Relaxed structures from a DFT study of these cases:
- a 2-atom Pd cluster on α-cristobalite SiO2(101) with 4.9 single silanols per nm²
- a single Pd adatom on α-cristobalite SiO2(101) with 4.9 single silanols per nm²
- a 3-atom Pd cluster on α-cristobalite SiO2(101) with 4.9 single silanols per nm²
- a 4-atom Pd cluster on α-cristobalite SiO2(101) with 4.9 single silanols per nm²
- a 5-atom Pd cluster on α-cristobalite SiO2(101) with 4.9 single silanols per nm²
- a 6-atom Pd cluster on α-cristobalite SiO2(101) with 4.9 single silanols per nm²

They can include metastable forms and reference structures, such as a clean host or a free molecule. Learned potentials proposed many of the starting structures, and made any amorphous part.

A slab (H16O64Pd2Si32, net moment 2 μB), relaxed in r2SCAN+rVV10 with the first 40 atoms held:
114
Lattice="12.8567 0 0 -2.0524 12.6918 0 0 0 26.8" pbc="T T F"
H 7.08 2.814 2
H 3.353 5.987 2
H -0.375 9.16 2
H 8.755 12.333 2
H 1.73 0.184 2.474
H 10.859 3.357 2.474
H 7.132 6.53 2.474
H 3.405 9.703 2.474
O 5.86 1.102 3.332
O 2.133 4.275 3.332
O 11.262 7.448 3.332
O 7.535 10.621 3.332
Si 6.589 2.542 3.355
Si 2.862 5.715 3.355
Si -0.866 8.888 3.355
Si 8.264 12.061 3.355
Si 2.254 0.294 3.843
O 9.267 0.518 3.774
Si 11.383 3.467 3.843
O 5.539 3.691 3.774
Si 7.656 6.64 3.843
O 1.812 6.864 3.774
Si 3.929 9.813 3.843
O 10.941 10.037 3.774
O 0 2.816 3.898
O 9.129 5.989 3.898
O 5.402 9.162 3.898
O 1.675 12.335 3.898
Si 5.232 0.017 4.345
O 2.383 1.84 4.29
Si 1.505 3.19 4.345
O 11.512 5.013 4.29
Si 10.634 6.363 4.345
O 7.785 8.186 4.29
Si 6.907 9.536 4.345
O 4.058 11.359 4.29
O 7.806 2.578 4.414
O 4.078 5.75 4.414
O 0.351 8.923 4.414
O 9.48 12.096 4.414
Si 9.108 1.721 4.848
Si 10.775 11.237 4.85
O 10.408 2.678 4.861
Si 5.378 4.89 4.852
O 6.677 5.849 4.864
Si 1.648 8.069 4.85
O 2.957 9.015 4.867
O -0.773 12.186 4.865
O 5.272 0.622 5.84
O 1.541 3.832 5.823
O 10.673 7.01 5.82
O 6.899 10.169 5.832
O 8.941 1.143 6.342
O 5.19 4.301 6.345
O 10.536 10.659 6.337
O 1.431 7.529 6.361
O 0.17 2.09 7.222
O 9.222 5.322 7.2
Si 4.646 0.348 7.3
Si 0.905 3.531 7.27
Si 10.011 6.733 7.259
O 5.533 8.499 7.316
Si 6.295 9.937 7.308
O 1.821 11.61 7.267
O 3.602 1.537 7.633
O -0.147 4.701 7.631
O 8.991 7.927 7.618
O 5.276 11.118 7.706
Si 9.454 1.36 7.864
Si 5.693 4.471 7.875
Si 1.923 7.648 7.893
Si 11.08 10.812 7.853
O 3.413 7.05 8.046
O -0.299 10.167 7.951
O 10.923 0.73 8.086
O 7.177 3.88 8.084
O 9.589 2.927 8.232
Si 8.717 4.279 8.341
O 5.793 6.039 8.264
O -1.627 12.364 8.273
O 5.793 0.378 8.432
Si 12.472 1.068 8.36
O 2.08 3.565 8.381
O 11.178 6.723 8.38
Si 4.954 7.404 8.35
O 2.036 9.199 8.4
O 7.497 9.952 8.385
Si 1.194 10.604 8.369
O 8.401 0.618 8.82
Si 3.383 2.682 8.759
O 4.665 3.669 8.829
Si -0.381 5.84 8.758
O 0.908 6.82 8.834
Si 8.782 9.053 8.765
O 10.082 10.014 8.842
Si 5.105 12.281 8.841
O -0.173 1.761 9.819
O 8.909 4.976 9.802
O 1.238 11.376 9.801
O 5.019 8.003 9.879
H 0.721 1.7 10.183
O 3.027 1.989 10.187
H 9.793 4.901 10.184
O -0.74 5.149 10.186
O 8.416 8.345 10.181
H 8.74 7.45 10.328
H 5.873 8.252 10.258
O 5.057 11.714 10.343
H 3.407 1.119 10.354
H -0.358 4.285 10.371
H 1.686 10.932 10.549
Pd 3.186 9.165 10.579
H 4.409 11.01 10.584
Pd 3.571 9.93 12.875

A slab (H16O64Pd2Si32), relaxed in PBEsol with the first 40 atoms held:
114
Lattice="12.8567 0 0 -2.0524 12.6918 0 0 0 26.8" pbc="T T F"
H 7.08 2.814 2
H 3.353 5.987 2
H -0.375 9.16 2
H 8.755 12.333 2
H 1.73 0.184 2.474
H 10.859 3.357 2.474
H 7.132 6.53 2.474
H 3.405 9.703 2.474
O 5.86 1.102 3.332
O 2.133 4.275 3.332
O 11.262 7.448 3.332
O 7.535 10.621 3.332
Si 6.589 2.542 3.355
Si 2.862 5.715 3.355
Si -0.866 8.888 3.355
Si 8.264 12.061 3.355
Si 2.254 0.294 3.843
O 9.267 0.518 3.774
Si 11.383 3.467 3.843
O 5.539 3.691 3.774
Si 7.656 6.64 3.843
O 1.812 6.864 3.774
Si 3.929 9.813 3.843
O 10.941 10.037 3.774
O 0 2.816 3.898
O 9.129 5.989 3.898
O 5.402 9.162 3.898
O 1.675 12.335 3.898
Si 5.232 0.017 4.345
O 2.383 1.84 4.29
Si 1.505 3.19 4.345
O 11.512 5.013 4.29
Si 10.634 6.363 4.345
O 7.785 8.186 4.29
Si 6.907 9.536 4.345
O 4.058 11.359 4.29
O 7.806 2.578 4.414
O 4.078 5.75 4.414
O 0.351 8.923 4.414
O 9.48 12.096 4.414
Si 9.113 1.723 4.863
O 10.417 2.682 4.878
Si 5.381 4.887 4.862
O 6.682 5.851 4.876
Si 1.655 8.059 4.871
O 2.954 9.029 4.882
Si 10.776 11.237 4.865
O -0.765 12.185 4.884
O 1.551 3.86 5.819
O 10.702 7.041 5.811
O 6.87 10.172 5.845
O 5.199 0.606 5.855
O 5.221 4.252 6.347
O 8.968 1.185 6.386
O 1.509 7.46 6.378
O 10.512 10.697 6.374
O 9.161 5.428 7.188
Si 9.997 6.815 7.241
O 0.218 2.132 7.26
Si 0.901 3.604 7.272
Si 6.27 10.049 7.35
Si 4.636 0.509 7.367
O 8.997 8.05 7.543
O 5.429 8.666 7.451
O -0.192 4.763 7.588
O 1.75 11.813 7.57
O 3.624 1.744 7.66
O 5.343 11.331 7.705
Si 9.492 1.485 7.902
Si 5.707 4.59 7.867
Si 1.945 7.655 7.938
Si 11.06 10.858 7.896
O -0.32 10.204 7.981
O 5.817 6.183 8.051
O 10.953 0.848 8.176
O 9.625 3.067 8.226
O 7.174 3.978 8.197
O 3.416 7.058 8.269
O 2.006 9.233 8.307
O -1.635 12.407 8.348
O 5.892 0.687 8.379
Si 12.515 1.146 8.434
O 2.053 3.73 8.41
Si 8.721 4.403 8.378
O 11.147 6.803 8.391
O 7.5 10.062 8.414
Si 4.969 7.506 8.497
Si 1.176 10.603 8.474
Si -0.419 5.883 8.746
Si 3.385 2.885 8.796
Si 8.758 9.106 8.753
Si 5.126 12.482 8.839
O 8.456 0.782 8.917
O 4.657 3.882 8.892
O 0.875 6.858 8.873
O 10.074 10.052 8.916
O 8.996 5.131 9.824
O -0.078 1.861 9.885
H 9.93 5.069 10.128
O 5.468 7.69 10.081
O 8.328 8.275 10.106
O 0.976 11.065 10.088
H 0.857 1.854 10.186
O 2.987 2.216 10.239
O -0.833 5.148 10.153
H 8.68 7.362 10.181
H 6.419 7.943 10.212
H -0.482 4.247 10.294
Pd 4.107 9.268 10.37
H 5.052 10.795 10.441
Pd 2.947 11.525 10.421
O 4.967 11.918 10.386
H 3.611 1.585 10.641
H 0.633 10.379 10.689

A slab (H16O64Pd2Si32), relaxed in rev-vdW-DF2 with the first 40 atoms held:
114
Lattice="12.8567 0 0 -2.0524 12.6918 0 0 0 26.8" pbc="T T F"
H 7.08 2.814 2
H 3.353 5.987 2
H -0.375 9.16 2
H 8.755 12.333 2
H 1.73 0.184 2.474
H 10.859 3.357 2.474
H 7.132 6.53 2.474
H 3.405 9.703 2.474
O 5.86 1.102 3.332
O 2.133 4.275 3.332
O 11.262 7.448 3.332
O 7.535 10.621 3.332
Si 6.589 2.542 3.355
Si 2.862 5.715 3.355
Si -0.866 8.888 3.355
Si 8.264 12.061 3.355
Si 2.254 0.294 3.843
O 9.267 0.518 3.774
Si 11.383 3.467 3.843
O 5.539 3.691 3.774
Si 7.656 6.64 3.843
O 1.812 6.864 3.774
Si 3.929 9.813 3.843
O 10.941 10.037 3.774
O 0 2.816 3.898
O 9.129 5.989 3.898
O 5.402 9.162 3.898
O 1.675 12.335 3.898
Si 5.232 0.017 4.345
O 2.383 1.84 4.29
Si 1.505 3.19 4.345
O 11.512 5.013 4.29
Si 10.634 6.363 4.345
O 7.785 8.186 4.29
Si 6.907 9.536 4.345
O 4.058 11.359 4.29
O 7.806 2.578 4.414
O 4.078 5.75 4.414
O 0.351 8.923 4.414
O 9.48 12.096 4.414
Si 9.112 1.719 4.867
O 10.418 2.681 4.887
Si 5.379 4.884 4.866
O 6.683 5.851 4.887
Si 1.654 8.057 4.875
O 2.957 9.028 4.893
Si 10.774 11.234 4.867
O -0.764 12.184 4.895
O 1.556 3.864 5.823
O 10.699 7.045 5.815
O 6.871 10.18 5.848
O 5.213 0.624 5.851
O 5.206 4.234 6.347
O 8.956 1.148 6.379
O 1.501 7.436 6.375
O 10.49 10.668 6.364
O 9.204 5.398 7.207
O 0.242 2.127 7.274
Si 0.923 3.605 7.288
Si 10.014 6.806 7.258
Si 4.654 0.503 7.366
Si 6.29 10.04 7.362
O 5.475 8.635 7.466
O -0.171 4.763 7.622
O 8.994 8.022 7.583
O 1.788 11.79 7.55
O 3.625 1.722 7.674
O 5.332 11.292 7.75
Si 9.532 1.428 7.883
Si 5.753 4.524 7.858
Si 1.985 7.641 7.922
O -0.287 10.142 7.888
Si 11.096 10.821 7.866
O 10.991 0.755 8.102
O 7.22 3.878 8.119
O 5.908 6.121 8.065
O 9.699 3.013 8.198
O 3.463 7.022 8.203
O 2.074 9.224 8.274
O -1.557 12.374 8.302
O 5.916 0.684 8.377
Si 12.544 1.091 8.41
O 2.083 3.725 8.425
Si 8.76 4.329 8.359
O 11.173 6.809 8.405
O 7.532 10.071 8.418
Si 1.191 10.567 8.426
Si 5.019 7.428 8.453
Si 3.408 2.865 8.819
Si -0.385 5.899 8.774
Si 8.785 9.11 8.778
O 8.5 0.746 8.921
O 4.704 3.844 8.903
O 0.92 6.867 8.886
O 10.123 10.035 8.918
Si 5.142 12.477 8.863
O 8.965 5.016 9.837
O -0.111 1.763 9.892
O 0.938 11.029 10.034
O 5.376 7.682 10.057
H 0.8 1.734 10.249
H 9.872 4.949 10.198
O -0.785 5.193 10.202
O 8.36 8.326 10.162
O 3.026 2.195 10.268
H 8.756 7.447 10.308
H 6.316 7.884 10.271
H -0.368 4.34 10.413
O 4.954 11.959 10.424
H 5.031 10.862 10.54
Pd 2.892 11.587 10.497
Pd 4.051 9.299 10.581
H 0.578 10.344 10.628
H 3.656 1.569 10.67

A slab (H16O64Pd2Si32, net moment 2 μB), relaxed in PBEsol with the first 40 atoms held:
114
Lattice="12.8567 0 0 -2.0524 12.6918 0 0 0 26.8" pbc="T T F"
H 7.08 2.814 2
H 3.353 5.987 2
H -0.375 9.16 2
H 8.755 12.333 2
H 1.73 0.184 2.474
H 10.859 3.357 2.474
H 7.132 6.53 2.474
H 3.405 9.703 2.474
O 5.86 1.102 3.332
O 2.133 4.275 3.332
O 11.262 7.448 3.332
O 7.535 10.621 3.332
Si 6.589 2.542 3.355
Si 2.862 5.715 3.355
Si -0.866 8.888 3.355
Si 8.264 12.061 3.355
Si 2.254 0.294 3.843
O 9.267 0.518 3.774
Si 11.383 3.467 3.843
O 5.539 3.691 3.774
Si 7.656 6.64 3.843
O 1.812 6.864 3.774
Si 3.929 9.813 3.843
O 10.941 10.037 3.774
O 0 2.816 3.898
O 9.129 5.989 3.898
O 5.402 9.162 3.898
O 1.675 12.335 3.898
Si 5.232 0.017 4.345
O 2.383 1.84 4.29
Si 1.505 3.19 4.345
O 11.512 5.013 4.29
Si 10.634 6.363 4.345
O 7.785 8.186 4.29
Si 6.907 9.536 4.345
O 4.058 11.359 4.29
O 7.806 2.578 4.414
O 4.078 5.75 4.414
O 0.351 8.923 4.414
O 9.48 12.096 4.414
Si 9.111 1.72 4.864
O 10.414 2.681 4.878
Si 5.38 4.888 4.868
O 6.682 5.851 4.881
Si 1.651 8.07 4.871
O 2.967 9.012 4.883
Si 10.777 11.236 4.865
O -0.767 12.187 4.882
O 5.285 0.618 5.846
O 1.542 3.83 5.831
O 10.676 7.004 5.83
O 6.895 10.16 5.845
O 8.952 1.16 6.376
O 5.189 4.305 6.374
O 1.424 7.592 6.415
O 10.53 10.669 6.365
O 0.139 2.091 7.235
O 9.174 5.326 7.206
Si 4.63 0.339 7.299
Si 0.89 3.532 7.28
Si 9.985 6.733 7.264
O 5.497 8.499 7.339
Si 6.274 9.937 7.323
O 1.805 11.593 7.264
O 3.572 1.537 7.591
O -0.159 4.721 7.622
O 8.966 7.945 7.596
O 5.255 11.132 7.707
Si 9.43 1.386 7.918
Si 5.653 4.47 7.927
Si 11.052 10.823 7.898
Si 1.88 7.699 7.971
O -0.323 10.175 8.02
O 3.367 7.08 8.14
O 10.899 0.763 8.193
O 7.145 3.901 8.182
O 9.562 2.957 8.301
O 5.736 6.042 8.331
O -1.658 12.377 8.338
Si 12.461 1.1 8.423
O 2.059 3.569 8.406
Si 8.692 4.317 8.398
O 11.138 6.726 8.408
Si 4.918 7.426 8.407
O 7.465 9.954 8.422
Si 1.167 10.659 8.437
O 5.762 0.39 8.454
O 2.008 9.239 8.55
Si 3.347 2.64 8.765
Si -0.415 5.833 8.778
Si 8.752 9.037 8.783
O 8.367 0.632 8.866
O 4.63 3.637 8.875
O 0.857 6.843 8.892
O 10.05 10.012 8.887
Si 5.073 12.282 8.866
O 8.934 5.062 9.84
O 1.236 11.533 9.81
O -0.117 1.831 9.863
O 5.037 8.049 9.935
H 3.205 0.915 10.183
H 0.822 1.797 10.153
O 2.952 1.866 10.151
H 9.858 5.006 10.167
O -0.798 5.091 10.185
H 8.636 7.337 10.246
H 5.929 8.313 10.245
O 8.37 8.276 10.177
H -0.484 4.171 10.288
O 5.007 11.689 10.366
H 4.302 11.009 10.579
Pd 3.26 9.166 10.699
H 1.532 11.018 10.655
Pd 1.846 10.183 12.442

A slab (H16O64Pd2Si32, net moment 2 μB), relaxed in rev-vdW-DF2 with the first 40 atoms held:
114
Lattice="12.8567 0 0 -2.0524 12.6918 0 0 0 26.8" pbc="T T F"
H 7.08 2.814 2
H 3.353 5.987 2
H -0.375 9.16 2
H 8.755 12.333 2
H 1.73 0.184 2.474
H 10.859 3.357 2.474
H 7.132 6.53 2.474
H 3.405 9.703 2.474
O 5.86 1.102 3.332
O 2.133 4.275 3.332
O 11.262 7.448 3.332
O 7.535 10.621 3.332
Si 6.589 2.542 3.355
Si 2.862 5.715 3.355
Si -0.866 8.888 3.355
Si 8.264 12.061 3.355
Si 2.254 0.294 3.843
O 9.267 0.518 3.774
Si 11.383 3.467 3.843
O 5.539 3.691 3.774
Si 7.656 6.64 3.843
O 1.812 6.864 3.774
Si 3.929 9.813 3.843
O 10.941 10.037 3.774
O 0 2.816 3.898
O 9.129 5.989 3.898
O 5.402 9.162 3.898
O 1.675 12.335 3.898
Si 5.232 0.017 4.345
O 2.383 1.84 4.29
Si 1.505 3.19 4.345
O 11.512 5.013 4.29
Si 10.634 6.363 4.345
O 7.785 8.186 4.29
Si 6.907 9.536 4.345
O 4.058 11.359 4.29
O 7.806 2.578 4.414
O 4.078 5.75 4.414
O 0.351 8.923 4.414
O 9.48 12.096 4.414
Si 9.11 1.717 4.868
O 10.416 2.68 4.888
Si 5.378 4.885 4.872
O 6.685 5.85 4.892
Si 1.649 8.066 4.872
O 2.966 9.015 4.894
Si 10.776 11.233 4.871
O -0.765 12.187 4.892
O 1.544 3.839 5.833
O 10.675 7.017 5.83
O 6.898 10.175 5.843
O 5.275 0.626 5.852
O 8.934 1.133 6.371
O 5.179 4.286 6.372
O 1.414 7.53 6.394
O 10.526 10.649 6.368
O 0.169 2.075 7.24
O 9.207 5.318 7.217
Si 4.638 0.347 7.318
Si 0.895 3.532 7.284
Si 9.998 6.74 7.274
O 5.521 8.497 7.339
Si 6.283 9.947 7.326
O 1.825 11.59 7.292
O 3.571 1.535 7.64
O -0.178 4.702 7.634
O 8.961 7.937 7.622
O 5.25 11.133 7.719
Si 9.458 1.352 7.902
Si 5.693 4.454 7.912
Si 1.92 7.634 7.936
Si 11.082 10.795 7.894
O -0.294 10.129 7.989
O 10.925 0.695 8.128
O 7.179 3.84 8.122
O 3.412 7.007 8.074
O 9.621 2.928 8.271
O 5.819 6.031 8.304
O -1.601 12.353 8.325
Si 12.479 1.059 8.404
O 2.067 3.589 8.413
Si 8.721 4.274 8.38
O 11.162 6.744 8.414
Si 4.953 7.393 8.386
O 7.483 9.979 8.421
Si 1.2 10.591 8.42
O 5.776 0.403 8.474
O 2.064 9.184 8.476
Si 3.362 2.673 8.791
Si -0.404 5.83 8.79
Si 8.76 9.05 8.8
O 8.395 0.628 8.876
O 4.66 3.655 8.883
O 0.902 6.803 8.89
O 10.079 10 8.9
Si 5.089 12.286 8.883
O 8.909 4.988 9.847
O -0.166 1.776 9.866
O 5.007 7.999 9.927
O 1.238 11.37 9.861
H 0.746 1.729 10.22
O 2.979 1.956 10.215
H 9.81 4.923 10.223
O -0.787 5.111 10.213
O 8.363 8.314 10.208
H 8.667 7.396 10.331
H 5.878 8.237 10.303
H 3.326 1.054 10.356
H -0.443 4.21 10.36
O 5.037 11.697 10.387
H 1.754 10.912 10.578
H 4.388 10.977 10.617
Pd 3.183 9.118 10.755
Pd 3.287 9.966 13.067

A slab (H16O64Pd3Si32), relaxed in r2SCAN+rVV10 with the first 40 atoms held:
115
Lattice="12.8567 0 0 -2.0524 12.6918 0 0 0 26.8" pbc="T T F"
H 7.08 2.814 2
H 3.353 5.987 2
H -0.375 9.16 2
H 8.755 12.333 2
H 1.73 0.184 2.474
H 10.859 3.357 2.474
H 7.132 6.53 2.474
H 3.405 9.703 2.474
O 5.86 1.102 3.332
O 2.133 4.275 3.332
O 11.262 7.448 3.332
O 7.535 10.621 3.332
Si 6.589 2.542 3.355
Si 2.862 5.715 3.355
Si -0.866 8.888 3.355
Si 8.264 12.061 3.355
Si 2.254 0.294 3.843
O 9.267 0.518 3.774
Si 11.383 3.467 3.843
O 5.539 3.691 3.774
Si 7.656 6.64 3.843
O 1.812 6.864 3.774
Si 3.929 9.813 3.843
O 10.941 10.037 3.774
O 0 2.816 3.898
O 9.129 5.989 3.898
O 5.402 9.162 3.898
O 1.675 12.335 3.898
Si 5.232 0.017 4.345
O 2.383 1.84 4.29
Si 1.505 3.19 4.345
O 11.512 5.013 4.29
Si 10.634 6.363 4.345
O 7.785 8.186 4.29
Si 6.907 9.536 4.345
O 4.058 11.359 4.29
O 7.806 2.578 4.414
O 4.078 5.75 4.414
O 0.351 8.923 4.414
O 9.48 12.096 4.414
Si 9.107 1.721 4.847
Si 10.773 11.237 4.85
O 10.407 2.678 4.862
Si 5.377 4.891 4.855
O 6.679 5.847 4.863
Si 1.649 8.065 4.857
O 2.955 9.017 4.863
O -0.776 12.187 4.863
O 5.297 0.64 5.832
O 1.529 3.822 5.829
O 10.664 7.003 5.823
O 6.917 10.188 5.82
O 8.93 1.146 6.345
O 10.505 10.667 6.334
O 5.189 4.322 6.358
O 1.461 7.498 6.361
O 9.202 5.346 7.235
O 5.503 8.497 7.23
O 1.717 11.691 7.179
Si 4.603 0.379 7.262
O 0.092 2.155 7.257
Si 0.883 3.568 7.28
Si 9.998 6.755 7.265
Si 6.271 9.924 7.267
O 3.615 1.615 7.576
O -0.124 4.782 7.633
O 8.982 7.957 7.61
O 5.238 11.105 7.643
Si 9.413 1.375 7.872
Si 5.659 4.514 7.897
Si 1.922 7.745 7.897
Si 11.04 10.845 7.85
O -0.352 10.194 7.958
O 10.872 0.751 8.138
O 7.14 3.924 8.136
O 3.399 7.138 8.147
O 9.531 2.939 8.246
O 2.019 9.313 8.246
O -1.671 12.405 8.246
O 5.758 6.082 8.282
Si 1.15 10.675 8.319
O 5.739 0.344 8.425
Si 12.427 1.1 8.38
O 2.048 3.573 8.402
Si 8.686 4.307 8.372
O 11.159 6.76 8.393
Si 4.952 7.47 8.357
O 7.439 9.951 8.378
O 8.335 0.617 8.812
Si 3.368 2.699 8.751
Si -0.368 5.918 8.76
Si 8.748 9.083 8.751
O 10.025 10.066 8.844
Si 5.061 12.257 8.756
O 4.625 3.716 8.85
O 0.894 6.93 8.855
O 1.236 11.506 9.702
O -0.199 1.764 9.85
O 8.91 4.984 9.836
O 5.2 8.17 9.823
O 3.047 1.917 10.14
H 6.115 8.237 10.14
H 3.269 0.974 10.163
H 0.7 1.702 10.199
H 9.811 4.943 10.182
O -0.705 5.223 10.194
O 8.352 8.372 10.162
O 5.008 11.492 10.211
H -0.314 4.362 10.375
H 8.75 7.521 10.371
H 1.504 11.009 10.537
Pd 3.794 9.62 10.845
H 5.117 12.016 11.009
Pd 1.89 8.206 11.453
Pd 2.132 10.417 12.463

A slab (H16O64Pd3Si32), relaxed in r2SCAN+rVV10 with the first 40 atoms held:
115
Lattice="12.8567 0 0 -2.0524 12.6918 0 0 0 26.8" pbc="T T F"
H 7.08 2.814 2
H 3.353 5.987 2
H -0.375 9.16 2
H 8.755 12.333 2
H 1.73 0.184 2.474
H 10.859 3.357 2.474
H 7.132 6.53 2.474
H 3.405 9.703 2.474
O 5.86 1.102 3.332
O 2.133 4.275 3.332
O 11.262 7.448 3.332
O 7.535 10.621 3.332
Si 6.589 2.542 3.355
Si 2.862 5.715 3.355
Si -0.866 8.888 3.355
Si 8.264 12.061 3.355
Si 2.254 0.294 3.843
O 9.267 0.518 3.774
Si 11.383 3.467 3.843
O 5.539 3.691 3.774
Si 7.656 6.64 3.843
O 1.812 6.864 3.774
Si 3.929 9.813 3.843
O 10.941 10.037 3.774
O 0 2.816 3.898
O 9.129 5.989 3.898
O 5.402 9.162 3.898
O 1.675 12.335 3.898
Si 5.232 0.017 4.345
O 2.383 1.84 4.29
Si 1.505 3.19 4.345
O 11.512 5.013 4.29
Si 10.634 6.363 4.345
O 7.785 8.186 4.29
Si 6.907 9.536 4.345
O 4.058 11.359 4.29
O 7.806 2.578 4.414
O 4.078 5.75 4.414
O 0.351 8.923 4.414
O 9.48 12.096 4.414
Si 9.1 1.721 4.842
Si 10.781 11.238 4.847
O 10.411 2.666 4.869
Si 5.379 4.891 4.855
O 6.68 5.851 4.865
Si 1.649 8.065 4.853
O 2.955 9.018 4.866
O -0.774 12.195 4.867
O 5.263 0.672 5.818
O 1.535 3.785 5.845
O 10.653 7.018 5.822
O 6.941 10.168 5.835
O 8.853 1.138 6.331
O 1.449 7.49 6.349
O 10.595 10.64 6.333
O 5.209 4.312 6.353
O 9.394 5.221 7.233
Si 4.7 0.383 7.299
Si 0.984 3.527 7.34
Si 10.081 6.682 7.291
O 5.602 8.448 7.289
Si 6.365 9.867 7.306
O 1.964 11.609 7.29
O 0.243 2.095 7.407
O 3.644 1.527 7.716
O -0.054 4.71 7.703
O 8.982 7.789 7.732
O 10.961 0.615 7.818
Si 9.502 1.294 7.798
Si -1.66 10.78 7.829
O 5.348 11.036 7.752
Si 5.78 4.468 7.863
Si 2.029 7.633 7.855
O -0.168 10.185 7.928
O 7.264 3.845 7.993
O 3.501 6.979 7.957
O 5.931 0.433 8.348
O 9.641 2.824 8.265
Si 8.794 4.201 8.347
O 5.897 6.023 8.291
O 2.2 9.183 8.292
O -1.597 12.319 8.297
Si 12.442 0.986 8.383
O 2.195 3.585 8.406
O 11.285 6.753 8.362
Si 5.018 7.369 8.357
O 7.599 9.885 8.379
Si 1.341 10.556 8.356
O 8.541 0.47 8.84
Si 3.494 2.708 8.828
O 4.793 3.664 8.848
Si -0.277 5.888 8.792
Si 8.911 9.006 8.793
O 10.242 9.895 8.784
Si 5.132 12.238 8.82
O 1.022 6.851 8.85
O 8.901 4.867 9.821
O 1.353 11.193 9.846
O 12.431 1.583 9.889
O 5.198 7.949 9.865
H 4.793 8.788 10.101
Pd 7.786 11.697 10.067
H 9.781 4.948 10.209
O -0.664 5.265 10.243
O 3.344 2.11 10.32
O 8.786 8.415 10.328
H 2.197 11.367 10.275
O 4.763 11.663 10.295
H 2.655 1.46 10.482
H 8.079 7.782 10.505
H 11.964 1.035 10.557
H -0.162 4.511 10.564
H 5.536 11.544 10.882
Pd 8.827 10.223 11.663
Pd 8.44 12.574 12.283

A slab (H16O64Pd3Si32), relaxed in r2SCAN+rVV10 with the first 40 atoms held:
115
Lattice="12.8567 0 0 -2.0524 12.6918 0 0 0 26.8" pbc="T T F"
H 7.08 2.814 2
H 3.353 5.987 2
H -0.375 9.16 2
H 8.755 12.333 2
H 1.73 0.184 2.474
H 10.859 3.357 2.474
H 7.132 6.53 2.474
H 3.405 9.703 2.474
O 5.86 1.102 3.332
O 2.133 4.275 3.332
O 11.262 7.448 3.332
O 7.535 10.621 3.332
Si 6.589 2.542 3.355
Si 2.862 5.715 3.355
Si -0.866 8.888 3.355
Si 8.264 12.061 3.355
Si 2.254 0.294 3.843
O 9.267 0.518 3.774
Si 11.383 3.467 3.843
O 5.539 3.691 3.774
Si 7.656 6.64 3.843
O 1.812 6.864 3.774
Si 3.929 9.813 3.843
O 10.941 10.037 3.774
O 0 2.816 3.898
O 9.129 5.989 3.898
O 5.402 9.162 3.898
O 1.675 12.335 3.898
Si 5.232 0.017 4.345
O 2.383 1.84 4.29
Si 1.505 3.19 4.345
O 11.512 5.013 4.29
Si 10.634 6.363 4.345
O 7.785 8.186 4.29
Si 6.907 9.536 4.345
O 4.058 11.359 4.29
O 7.806 2.578 4.414
O 4.078 5.75 4.414
O 0.351 8.923 4.414
O 9.48 12.096 4.414
Si 1.646 8.062 4.84
Si 10.781 11.239 4.845
Si 9.104 1.718 4.855
O 10.408 2.671 4.864
Si 5.38 4.894 4.854
O 6.679 5.853 4.863
O 2.951 9.018 4.865
O -0.772 12.192 4.865
O 5.25 0.64 5.834
O 1.489 3.834 5.83
O 10.663 7.038 5.801
O 6.954 10.154 5.84
O 1.419 7.435 6.304
O 10.599 10.652 6.34
O 8.907 1.145 6.354
O 5.222 4.33 6.361
O 9.339 5.288 7.224
Si 4.666 0.423 7.317
O 0.191 2.132 7.321
Si 0.908 3.581 7.318
Si 10.075 6.728 7.262
O 5.545 8.504 7.302
Si 6.342 9.907 7.309
O 1.871 11.682 7.391
O 9.002 7.886 7.643
O 3.648 1.614 7.682
O 5.342 11.117 7.674
O -0.139 4.724 7.759
Si 2.001 7.609 7.798
Si -1.689 10.854 7.838
Si 9.474 1.317 7.865
Si 5.761 4.521 7.878
O 3.471 6.949 7.906
O 10.941 0.665 7.995
O -0.223 10.204 8.003
O 7.241 3.915 8.07
O 2.185 9.182 8.129
O 9.605 2.874 8.269
O 5.863 6.08 8.301
O 11.27 6.807 8.327
Si 4.954 7.413 8.334
O -1.572 12.398 8.253
O 5.877 0.475 8.387
Si 12.459 1.062 8.387
O 2.136 3.635 8.369
Si 8.79 4.262 8.358
O 7.521 9.886 8.428
Si 1.314 10.513 8.357
Si 3.435 2.785 8.786
Si -0.31 5.937 8.833
O 1.014 6.866 8.818
Si 8.859 9.046 8.75
O 10.134 10.055 8.814
Si 5.112 12.276 8.781
O 8.465 0.535 8.864
O 4.745 3.731 8.854
O 8.974 4.965 9.816
O 5.007 8.132 9.796
O 12.481 1.638 9.892
O 1.477 10.984 9.932
O 3.077 2.173 10.246
H 9.861 4.922 10.202
H 2.386 11.191 10.203
O 4.696 11.607 10.209
H 0.462 1.873 10.302
O -0.623 5.342 10.299
H 8.66 7.464 10.348
O 8.846 8.407 10.262
H 4.671 7.642 10.55
H 5.194 10.838 10.502
H 3.749 1.701 10.741
Pd 11.1 8.914 10.719
H -0.597 6.05 11.007
Pd 0.611 9.344 11.244
Pd -0.634 7.661 12.499
